Relaxed structures: Pm-3m KNiF3(100) on Fd-3m C(100)

1 cell of KNiF3(100) on 5 of C(100), with [01-1] along [01-3]; the film is strained by +0.1% and +0.1% in the plane and +0.1% along its normal. The learned potential PET-MAD placed the film on the substrate, for up to three pairs of terminations. DFT then relaxed up to 6 Å on each side of the interface, with the rest of the substrate held and the rest of the film rigid, and the same atoms of each slab alone.

The interface (80 C, 30 F, 10 H, 10 K and 10 Ni atoms), relaxed in r2SCAN+rVV10:
140
Lattice="2.5165 5.0329 0 -5.0329 2.5165 0 0 0 48" pbc="T T F"
H -0.246 1.26 6.713
H -2.762 3.776 6.713
H -0.246 3.776 6.713
H -2.762 6.292 6.713
H -0.246 6.293 6.713
H -1.362 1.256 7.478
H -3.878 3.772 7.478
H -1.362 3.772 7.478
H 1.154 3.772 7.478
H -1.362 6.288 7.478
C -2.368 1.259 7.73
C 0.148 1.259 7.73
C -2.368 3.776 7.73
C 0.148 3.776 7.73
C -2.368 6.292 7.73
C -2.522 2.517 8.565
C -0.005 2.517 8.565
C -2.522 5.034 8.565
C -0.005 5.033 8.565
C 2.511 5.034 8.565
C -3.776 2.517 9.464
C -1.26 2.517 9.464
C 1.256 2.517 9.464
C -1.26 5.033 9.464
C 1.256 5.033 9.464
C -1.258 1.258 10.347
C -3.774 3.774 10.347
C -1.258 3.775 10.347
C 1.259 3.775 10.347
C -1.258 6.291 10.347
C -2.517 1.258 11.235
C 0 1.258 11.235
C -2.517 3.774 11.235
C 0 3.774 11.235
C -2.517 6.291 11.235
C 0 0 12.121
C -2.517 2.517 12.121
C 0 2.517 12.121
C -2.517 5.033 12.121
C 0 5.033 12.121
C -3.775 2.517 13.01
C -1.258 2.517 13.01
C 1.258 2.517 13.01
C -1.258 5.033 13.01
C 1.258 5.033 13.01
C -1.258 1.258 13.9
C -3.775 3.775 13.9
C -1.258 3.775 13.9
C 1.258 3.775 13.9
C -1.258 6.291 13.9
C -2.516 1.258 14.79
C 0 1.258 14.79
C -2.517 3.775 14.79
C 0 3.775 14.79
C -2.517 6.291 14.79
C 0 0 15.68
C -2.517 2.517 15.68
C 0 2.517 15.68
C -2.517 5.033 15.68
C 0 5.033 15.68
C -3.775 2.517 16.569
C -1.258 2.517 16.569
C 1.258 2.517 16.569
C -1.258 5.033 16.569
C 1.258 5.033 16.569
C -1.262 6.294 17.447
C -1.251 1.249 17.464
C -3.774 3.786 17.466
C -1.252 3.771 17.453
C 1.254 3.775 17.466
C -2.508 3.796 18.323
C -0.007 6.264 18.313
C 0.007 1.262 18.397
C -0.002 3.74 18.368
C -2.518 6.326 18.351
C -2.514 2.499 19.132
C -0.014 4.965 19.221
C -2.501 5.109 19.212
C 0.012 0.03 19.307
C -0.008 2.497 19.332
C -3.702 2.514 20.141
C -1.353 2.5 20.14
C -1.269 5.032 20.139
C 1.21 5.01 20.177
C -3.724 5.085 20.224
C -3.211 3.783 20.823
C -1.769 1.245 20.913
C -1.79 3.764 20.879
C -0.828 6.276 20.856
C 1.342 3.817 21.055
F -1.313 1.321 22.285
Ni -2.184 3.343 22.946
Ni 1.627 4.21 22.953
F -4.011 2.509 23.111
F -0.328 3.817 23.299
F -2.798 5.019 23.554
F -2.123 2.924 24.942
F 1.595 4.618 24.953
K 0.337 1.869 25.081
K -0.875 5.691 25.08
Ni -2.141 3.136 26.945
Ni 1.628 4.418 26.947
F -2.774 5.033 26.906
F -4.03 2.521 26.988
F -0.257 3.776 26.958
F -1.514 1.262 27.052
K 0.382 1.891 28.942
F -2.134 3.149 28.942
F 1.64 4.407 28.942
K -0.876 5.666 28.942
F -1.505 1.262 30.932
F -4.022 2.52 30.932
Ni -2.134 3.149 30.932
F -0.247 3.778 30.932
Ni 1.64 4.407 30.932
F -2.763 5.037 30.932
K 0.382 1.891 32.921
F -2.134 3.149 32.921
F 1.64 4.407 32.921
K -0.876 5.666 32.921
F -1.505 1.262 34.911
F -4.022 2.52 34.911
Ni -2.134 3.149 34.911
F -0.247 3.778 34.911
Ni 1.64 4.407 34.911
F -2.763 5.037 34.911
K 0.381 1.89 36.87
F -2.136 3.149 36.887
F 1.64 4.407 36.889
K -0.877 5.665 36.872
F -1.507 1.261 38.855
F -4.023 2.519 38.855
Ni -2.135 3.15 38.873
F -0.248 3.777 38.855
Ni 1.639 4.408 38.874
F -2.764 5.037 38.856
K 0.383 1.89 40.755
F -2.137 3.148 40.843
F 1.637 4.409 40.845
K -0.872 5.667 40.757

The strained slab of Pm-3m KNiF3(100) alone (30 F, 10 K and 10 Ni atoms), relaxed in r2SCAN+rVV10:
50
Lattice="2.5165 5.0329 0 -5.0329 2.5165 0 0 0 32" pbc="T T F"
F -1.421 0.865 7.066
F -3.938 2.122 7.069
Ni -2.051 2.752 7.129
F -0.164 3.382 7.067
Ni 1.724 4.011 7.129
F -2.68 4.64 7.068
K 0.468 1.494 9.019
K -0.792 5.269 9.021
F -2.049 2.751 9.079
F 1.723 4.011 9.079
F -1.421 0.864 11.058
F -3.937 2.123 11.057
Ni -2.049 2.752 11.064
F -0.162 3.381 11.058
Ni 1.725 4.01 11.064
F -2.678 4.639 11.056
K 0.468 1.493 13.046
F -2.048 2.752 13.046
F 1.726 4.01 13.046
K -0.79 5.268 13.046
F -1.419 0.864 15.035
F -3.936 2.123 15.035
Ni -2.048 2.752 15.035
F -0.161 3.381 15.035
Ni 1.726 4.01 15.035
F -2.678 4.639 15.035
K 0.468 1.493 17.025
F -2.048 2.752 17.025
F 1.726 4.01 17.025
K -0.79 5.268 17.025
F -1.419 0.864 19.015
F -3.936 2.123 19.015
Ni -2.048 2.752 19.015
F -0.161 3.381 19.015
Ni 1.726 4.01 19.015
F -2.678 4.639 19.015
K 0.467 1.493 20.974
F -2.05 2.752 20.991
F 1.725 4.01 20.992
K -0.791 5.267 20.976
F -1.421 0.863 22.959
F -3.937 2.121 22.958
Ni -2.049 2.752 22.977
F -0.162 3.38 22.959
Ni 1.724 4.01 22.978
F -2.678 4.639 22.96
K 0.469 1.493 24.859
F -2.052 2.751 24.947
F 1.723 4.011 24.949
K -0.786 5.269 24.861

The interface (80 C, 30 F, 10 H, 10 K and 10 Ni atoms), relaxed in r2SCAN+rVV10:
140
Lattice="2.5165 5.0329 0 -5.0329 2.5165 0 0 0 50.4" pbc="T T F"
H -0.246 1.26 7.671
H -2.762 3.776 7.671
H -0.246 3.776 7.671
H -2.762 6.292 7.671
H -0.246 6.293 7.671
H -1.362 1.256 8.436
H -3.878 3.772 8.436
H -1.362 3.772 8.436
H 1.154 3.772 8.436
H -1.362 6.288 8.436
C -2.368 1.259 8.688
C 0.148 1.259 8.688
C -2.368 3.776 8.688
C 0.148 3.776 8.688
C -2.368 6.292 8.688
C -2.522 2.517 9.523
C -0.005 2.517 9.523
C -2.522 5.034 9.523
C -0.005 5.033 9.523
C 2.511 5.034 9.523
C -3.776 2.517 10.422
C -1.26 2.517 10.422
C 1.256 2.517 10.422
C -1.26 5.033 10.422
C 1.256 5.033 10.422
C -1.258 1.258 11.305
C -3.774 3.774 11.305
C -1.258 3.775 11.305
C 1.259 3.775 11.305
C -1.258 6.291 11.305
C -2.517 1.258 12.193
C 0 1.258 12.193
C -2.517 3.774 12.193
C 0 3.774 12.193
C -2.517 6.291 12.193
C 0 0 13.079
C -2.517 2.517 13.079
C 0 2.517 13.079
C -2.517 5.033 13.079
C 0 5.033 13.079
C -3.775 2.517 13.969
C -1.258 2.517 13.969
C 1.258 2.517 13.969
C -1.258 5.033 13.969
C 1.258 5.033 13.969
C -1.258 1.258 14.859
C -3.775 3.775 14.859
C -1.258 3.775 14.859
C 1.258 3.775 14.859
C -1.258 6.291 14.859
C -2.516 1.258 15.748
C 0 1.258 15.748
C -2.517 3.775 15.748
C 0 3.775 15.748
C -2.517 6.291 15.748
C 0 0 16.638
C -2.517 2.517 16.638
C 0 2.517 16.638
C -2.517 5.033 16.638
C 0 5.033 16.638
C -3.775 2.517 17.528
C -1.258 2.517 17.528
C 1.258 2.517 17.528
C -1.258 5.033 17.528
C 1.258 5.033 17.528
C -1.262 1.27 18.427
C -3.77 3.772 18.405
C -1.255 3.775 18.422
C 1.253 3.778 18.405
C -1.257 6.28 18.426
C 0.008 1.284 19.272
C -2.518 3.736 19.311
C 0.004 3.814 19.316
C -2.526 6.268 19.271
C -2.518 1.262 19.366
C -0.001 0.002 20.082
C 0.024 2.601 20.17
C -2.535 4.948 20.164
C -2.534 2.499 20.286
C 0.019 5.056 20.282
C -3.869 2.507 21.117
C -3.77 5.037 21.111
C 1.353 5.041 21.119
C -1.21 2.551 21.162
C -1.317 4.998 21.15
C -0.674 1.277 21.794
C -4.312 3.788 21.803
C 1.807 3.765 21.801
C -1.827 6.272 21.809
C -1.211 3.78 21.962
F -1.912 1.215 24.692
F -3.175 4.984 24.716
K -4.42 2.481 24.866
K -0.646 3.735 24.87
Ni -1.907 1.22 26.68
F -0.02 1.847 26.726
F -2.537 3.106 26.725
F 1.243 4.369 26.723
Ni -3.165 4.995 26.686
F -1.277 5.627 26.721
F -1.905 1.223 28.687
K -4.42 2.482 28.706
K -0.645 3.74 28.704
F -3.161 5 28.688
Ni -1.902 1.227 30.681
F -0.014 1.856 30.681
F -2.531 3.114 30.681
F 1.244 4.373 30.681
Ni -3.16 5.002 30.681
F -1.273 5.631 30.681
F -1.902 1.227 32.67
K -4.418 2.485 32.67
K -0.643 3.744 32.67
F -3.16 5.002 32.67
Ni -1.902 1.227 34.66
F -0.014 1.856 34.66
F -2.531 3.114 34.66
F 1.244 4.373 34.66
Ni -3.16 5.002 34.66
F -1.273 5.631 34.66
F -1.902 1.227 36.65
K -4.418 2.485 36.65
K -0.643 3.744 36.65
F -3.16 5.002 36.65
Ni -1.903 1.227 38.62
F -0.016 1.854 38.629
F -2.531 3.114 38.63
F 1.24 4.373 38.629
Ni -3.162 5.003 38.62
F -1.274 5.633 38.63
F -1.904 1.227 40.594
K -4.418 2.489 40.65
F -3.161 5.003 40.595
K -0.641 3.744 40.652
Ni -1.903 1.229 42.528
Ni -3.162 5.003 42.528
F -0.015 1.857 42.637
F -2.535 3.115 42.64
F 1.24 4.373 42.64
F -1.274 5.632 42.637

The strained slab of Pm-3m KNiF3(100) alone (30 F, 10 K and 10 Ni atoms), relaxed in r2SCAN+rVV10:
50
Lattice="2.5165 5.0329 0 -5.0329 2.5165 0 0 0 32" pbc="T T F"
F -1.878 1.26 7.032
F -3.136 5.035 7.032
K -4.391 2.517 7.161
K -0.616 3.777 7.161
Ni -1.877 1.26 9.006
F 0.011 1.887 9.034
F -2.505 3.148 9.034
F 1.268 4.405 9.034
Ni -3.135 5.034 9.006
F -1.248 5.664 9.035
F -1.876 1.26 11.004
K -4.391 2.518 11.024
K -0.616 3.776 11.024
F -3.134 5.035 11.004
Ni -1.874 1.26 12.987
F 0.013 1.89 12.987
F -2.504 3.148 12.987
F 1.271 4.406 12.987
Ni -3.133 5.035 12.987
F -1.245 5.664 12.987
F -1.874 1.26 14.977
K -4.391 2.519 14.977
K -0.616 3.777 14.977
F -3.133 5.035 14.977
Ni -1.874 1.26 16.966
F 0.013 1.89 16.966
F -2.504 3.148 16.966
F 1.271 4.406 16.966
Ni -3.133 5.035 16.966
F -1.245 5.664 16.966
F -1.874 1.26 18.956
K -4.391 2.519 18.956
K -0.616 3.777 18.956
F -3.133 5.035 18.956
Ni -1.875 1.261 20.926
F 0.011 1.888 20.936
F -2.504 3.148 20.936
F 1.268 4.407 20.936
Ni -3.134 5.036 20.926
F -1.247 5.666 20.936
F -1.877 1.261 22.9
F -3.134 5.036 22.901
K -4.39 2.523 22.956
K -0.614 3.777 22.959
Ni -1.875 1.262 24.834
Ni -3.135 5.037 24.834
F 0.012 1.891 24.943
F -2.507 3.149 24.947
F 1.268 4.407 24.947
F -1.247 5.666 24.943
